Relaxed structures: MgI2 on Mo0.5W0.5S2

In the stack, the two sheets are strained by up to about 3% to share a cell.

The stack (I18Mg9Mo8S32W8), relaxed in r2SCAN+rVV10:
75
Lattice="12.5842 0 0 6.2921 10.8988 0 0 0 24.1669" pbc="T T F"
S 3.144 1.817 6.987
S 6.293 1.816 6.984
S 9.44 1.817 6.991
S 12.583 1.816 6.993
S 4.717 4.541 6.983
S 7.868 4.54 6.987
S 11.01 4.54 6.993
S 14.156 4.54 6.989
S 6.292 7.27 6.991
S 9.438 7.266 6.995
S 12.584 7.268 6.996
S 15.73 7.267 6.992
S 7.862 9.989 6.992
S 11.012 9.987 6.99
S 14.157 9.988 6.99
S 17.305 9.99 6.992
W 4.719 2.731 8.549
W 7.864 2.73 8.553
W 11.011 2.73 8.562
W 14.157 2.73 8.558
Mo 3.146 5.444 8.557
Mo 6.292 5.444 8.553
Mo 9.438 5.444 8.562
Mo 12.584 5.444 8.564
W 7.865 8.18 8.562
W 11.011 8.18 8.563
W 14.157 8.18 8.563
W 17.303 8.179 8.561
Mo 6.292 10.894 8.564
Mo 9.438 10.894 8.558
Mo 12.584 10.894 8.557
Mo 15.73 10.894 8.561
S 3.151 1.821 10.119
S 6.29 1.822 10.116
S 9.433 1.82 10.126
S 12.586 1.82 10.131
S 4.722 4.536 10.117
S 7.859 4.537 10.124
S 11.011 4.538 10.135
S 14.161 4.538 10.129
S 6.291 7.262 10.126
S 9.436 7.268 10.133
S 12.585 7.268 10.134
S 15.732 7.265 10.129
S 7.867 9.99 10.133
S 11.011 9.993 10.129
S 14.156 9.992 10.131
S 17.302 9.988 10.134
I 2.402 1.378 13.829
I 6.606 1.377 13.833
I 10.799 1.379 13.824
I 4.502 5.019 13.833
I 8.705 5.017 13.828
I 12.891 5.016 13.824
I 10.797 8.643 13.824
I 14.992 8.647 13.824
I 6.602 8.65 13.824
Mg 0.308 0.174 15.502
Mg 4.51 0.166 15.494
Mg 8.697 0.17 15.496
Mg 2.41 3.797 15.494
Mg 6.603 3.811 15.49
Mg 10.801 3.802 15.494
Mg 4.502 7.436 15.5
Mg 8.702 7.435 15.503
Mg 12.896 7.432 15.499
I 4.505 2.592 17.154
I 8.7 2.593 17.155
I 12.894 2.593 17.156
I 6.602 6.225 17.156
I 10.797 6.225 17.157
I 14.991 6.225 17.156
I 8.699 9.858 17.156
I 12.894 9.856 17.156
I 17.088 9.858 17.156
